Relaxed structures: Rb3TaS2Se2

The amount of As in Rb3TaS2Se2 was varied, by putting it in place of one S atom in cells of 32 and 16 atoms. In each cell the atoms and the lattice relaxed.

Rb3TaS2Se2 (Fmm2), relaxed in HSE06:
{"group": "Fmm2", "cell": {"a": 10.446, "b": 12.762, "c": 8.526}, "sites": [["Rb", "4a", 0, 0, 0.9992], ["Rb", "8b", 0.25, 0.25, 0.3897], ["S", "8d", 0.1736, 0, 0.3357], ["Se", "8c", 0, 0.1606, 0.6461], ["Ta", "4a", 0, 0, 0.4924]]}

As substituting for S in Rb3TaS2Se2 (Fmm2), 12.5% As, spin-polarized, relaxed in HSE06:
32
Lattice="-10.4803 0 -0.0375 5.2708 6.4085 8.5706 5.2095 6.4085 -8.5331" pbc="T T T"
As -3.388 6.409 -5.758
S 3.299 6.409 -5.618
Rb 0.033 6.409 -4.258
Ta 5.113 6.409 -4.269
Se -5.254 4.323 -3.079
Se 5.227 8.494 -3.041
S -1.79 6.409 -1.373
S 1.846 6.409 -1.36
Rb -7.883 3.167 -0.958
Rb -2.622 3.221 -0.965
Rb -2.622 9.596 -0.965
Rb 2.597 9.65 -0.921
Rb -5.225 6.409 -0.014
Ta 0.023 6.409 -0.035
Se -5.231 2.06 1.201
Se 5.249 10.757 1.238
Se 0.018 4.358 1.273
Se 0.018 8.46 1.273
S -3.392 6.409 2.86
S 3.469 6.409 2.889
Rb -2.619 3.206 3.298
Rb 2.687 3.277 3.341
Rb 2.687 9.54 3.341
Rb 7.861 9.611 3.335
Ta -5.203 6.409 4.197
Rb -0.002 6.409 4.272
Se -5.212 4.359 5.505
Se 5.268 8.458 5.542
S -1.769 6.409 7.125
S 1.845 6.409 7.131
Ta 0.032 6.409 8.473
Rb 5.094 6.409 8.544

As substituting for S in Rb3TaS2Se2 (Fmm2), 12.5% As, spin-polarized, relaxed in PBEsol:
32
Lattice="-10.1964 0 -0.0484 5.1375 6.3358 8.3974 5.0589 6.3358 -8.349" pbc="T T T"
As -3.251 6.336 -5.664
S 3.199 6.336 -5.563
Rb 0.041 6.336 -4.194
Ta 4.984 6.336 -4.177
Se -5.114 4.251 -2.985
Se 5.082 8.42 -2.937
S -1.791 6.336 -1.4
S 1.839 6.336 -1.382
Rb -7.663 3.144 -0.915
Rb -2.552 3.179 -0.918
Rb -2.552 9.492 -0.918
Rb 2.533 9.527 -0.867
Ta 0.017 6.336 -0.053
Rb -5.081 6.336 -0.041
Se -5.091 2.059 1.204
Se 0.01 4.288 1.25
Se 0.01 8.384 1.25
Se 5.105 10.613 1.253
S -3.251 6.336 2.749
S 3.327 6.336 2.799
Rb -2.538 3.171 3.255
Rb 2.589 3.241 3.309
Rb 2.589 9.43 3.309
Rb 7.658 9.5 3.303
Ta -5.057 6.336 4.094
Rb -0.009 6.336 4.175
Se -5.061 4.289 5.396
Se 5.136 8.383 5.445
S -1.787 6.336 6.969
S 1.826 6.336 6.956
Ta 0.023 6.336 8.311
Rb 5.025 6.336 8.329

As substituting for S in Rb3TaS2Se2 (Fmm2), 12.5% As, spin-polarized, relaxed in r2SCAN:
32
Lattice="-10.4473 0 -0.0375 5.2546 6.3572 8.4943 5.1928 6.3572 -8.4568" pbc="T T T"
As -3.365 6.357 -5.715
S 3.29 6.357 -5.601
Rb 0.046 6.357 -4.241
Ta 5.1 6.357 -4.236
Se -5.241 4.269 -3.041
Se 5.207 8.445 -3.003
S -1.791 6.357 -1.39
S 1.853 6.357 -1.373
Rb -7.857 3.146 -0.92
Rb -2.612 3.192 -0.923
Rb -2.612 9.522 -0.923
Rb 2.591 9.569 -0.882
Rb -5.206 6.357 -0.039
Ta 0.023 6.357 -0.047
Se -5.216 2.06 1.201
Se 5.231 10.655 1.239
Se 0.016 4.306 1.264
Se 0.016 8.409 1.264
S -3.375 6.357 2.805
S 3.444 6.357 2.84
Rb -2.611 3.182 3.298
Rb 2.666 3.244 3.347
Rb 2.666 9.471 3.347
Rb 7.837 9.532 3.336
Ta -5.188 6.357 4.147
Rb -0.003 6.357 4.215
Se -5.195 4.308 5.459
Se 5.253 8.406 5.497
S -1.78 6.357 7.044
S 1.842 6.357 7.044
Ta 0.028 6.357 8.392
Rb 5.094 6.357 8.444

As substituting for S in Rb3TaS2Se2 (Fmm2), 25% As, spin-polarized, relaxed in HSE06:
16
Lattice="-5.2539 -6.4413 -0.0375 -5.2539 6.4413 -0.0375 -0.0613 0 -8.5781" pbc="T T T"
Se -5.29 -2.062 -7.369
Se -5.29 2.062 -7.369
As -8.658 0 -5.828
S -1.94 0 -5.647
Rb -2.621 -3.156 -5.278
Rb -2.621 3.156 -5.278
Rb -5.239 0 -4.31
Ta -0.123 0 -4.296
Se -5.27 -4.355 -3.108
Se -5.27 4.355 -3.108
S -7.022 0 -1.444
S -3.4 0 -1.413
Rb -7.905 -3.163 -1
Rb -7.905 3.163 -1
Ta -5.227 0 -0.089
Rb -0.171 0 -0.01

As substituting for S in Rb3TaS2Se2 (Fmm2), 25% As, spin-polarized, relaxed in PBEsol:
16
Lattice="-5.0966 -6.3747 -0.0515 -5.0966 6.3747 -0.0515 -0.0835 0 -8.3937" pbc="T T T"
Se -5.168 -2.06 -7.2
Se -5.168 2.06 -7.2
As -8.345 0 -5.764
S -1.896 0 -5.608
Rb -2.584 -3.114 -5.136
Rb -2.584 3.114 -5.136
Rb -5.095 0 -4.241
Ta -0.11 0 -4.22
Se -5.117 -4.293 -3.027
Se -5.117 4.293 -3.027
S -6.904 0 -1.45
S -3.284 0 -1.435
Rb -7.665 -3.152 -0.968
Rb -7.665 3.152 -0.968
Ta -5.102 0 -0.097
Rb -0.094 0 -0.065

As substituting for S in Rb3TaS2Se2 (Fmm2), 25% As, spin-polarized, relaxed in r2SCAN:
16
Lattice="-5.2401 -6.3854 -0.0377 -5.2401 6.3854 -0.0377 -0.0621 0 -8.4978" pbc="T T T"
Se -5.28 -2.062 -7.293
Se -5.28 2.062 -7.293
As -8.623 0 -5.785
S -1.933 0 -5.63
Rb -2.627 -3.135 -5.197
Rb -2.627 3.135 -5.197
Rb -5.216 0 -4.291
Ta -0.121 0 -4.264
Se -5.26 -4.297 -3.07
Se -5.26 4.297 -3.07
S -7.019 0 -1.453
S -3.388 0 -1.428
Rb -7.881 -3.143 -0.96
Rb -7.881 3.143 -0.96
Ta -5.217 0 -0.098
Rb -0.15 0 -0.04
